Relaxed structures: Ge5Te6

In Ge5Te6, every Te atom was replaced by S or Se. Each began in the structure of Ge5Te6, and the atoms and the lattice relaxed within its symmetry.

Ge5Te6 (R-3m), relaxed in rev-vdW-DF2 (VASP):
{"group": "R-3m", "cell": {"a": 4.11, "c": 61.688}, "sites": [["Ge", "3a", 0, 0, 0], ["Ge", "6c", 0, 0, 0.2746], ["Ge", "6c", 0, 0, 0.4524], ["Te", "6c", 0, 0, 0.0849], ["Te", "6c", 0, 0, 0.1898], ["Te", "6c", 0, 0, 0.3615]]}

Ge5S6 (R-3m), relaxed in r2SCAN+rVV10 (VASP) (doubtful: it relaxed to a cell whose proportions differ from the given one's by over 8%):
{"group": "R-3m", "cell": {"a": 3.58, "c": 60.461}, "sites": [["Ge", "3a", 0, 0, 0], ["Ge", "6c", 0, 0, 0.2792], ["Ge", "6c", 0, 0, 0.4542], ["S", "6c", 0, 0, 0.0756], ["S", "6c", 0, 0, 0.1912], ["S", "6c", 0, 0, 0.3576]]}

Ge5Se6 (R-3m), relaxed in rev-vdW-DF2 (VASP):
{"group": "R-3m", "cell": {"a": 3.873, "c": 57.422}, "sites": [["Ge", "3a", 0, 0, 0], ["Ge", "6c", 0, 0, 0.2749], ["Ge", "6c", 0, 0, 0.4526], ["Se", "6c", 0, 0, 0.0837], ["Se", "6c", 0, 0, 0.1905], ["Se", "6c", 0, 0, 0.3609]]}

Ge5Se6 (R-3m), relaxed in r2SCAN+rVV10 (VASP):
{"group": "R-3m", "cell": {"a": 3.831, "c": 57.921}, "sites": [["Ge", "3a", 0, 0, 0], ["Ge", "6c", 0, 0, 0.2759], ["Ge", "6c", 0, 0, 0.4517], ["Se", "6c", 0, 0, 0.0817], ["Se", "6c", 0, 0, 0.1919], ["Se", "6c", 0, 0, 0.3599]]}

Ge5Se6 (R-3m), held on the lattice of Ge5Te6, relaxed in rev-vdW-DF2 (VASP):
{"group": "R-3m", "cell": {"a": 4.109, "c": 61.691}, "sites": [["Ge", "3a", 0, 0, 0], ["Ge", "6c", 0, 0, 0.2816], ["Ge", "6c", 0, 0, 0.439], ["Se", "6c", 0, 0, 0.0731], ["Se", "6c", 0, 0, 0.2076], ["Se", "6c", 0, 0, 0.3571]]}

Ge5Se6 (R-3m), held on the lattice of Ge5Te6, relaxed in r2SCAN+rVV10 (VASP):
{"group": "R-3m", "cell": {"a": 4.078, "c": 61.786}, "sites": [["Ge", "3a", 0, 0, 0], ["Ge", "6c", 0, 0, 0.2822], ["Ge", "6c", 0, 0, 0.4381], ["Se", "6c", 0, 0, 0.0719], ["Se", "6c", 0, 0, 0.2089], ["Se", "6c", 0, 0, 0.3566]]}
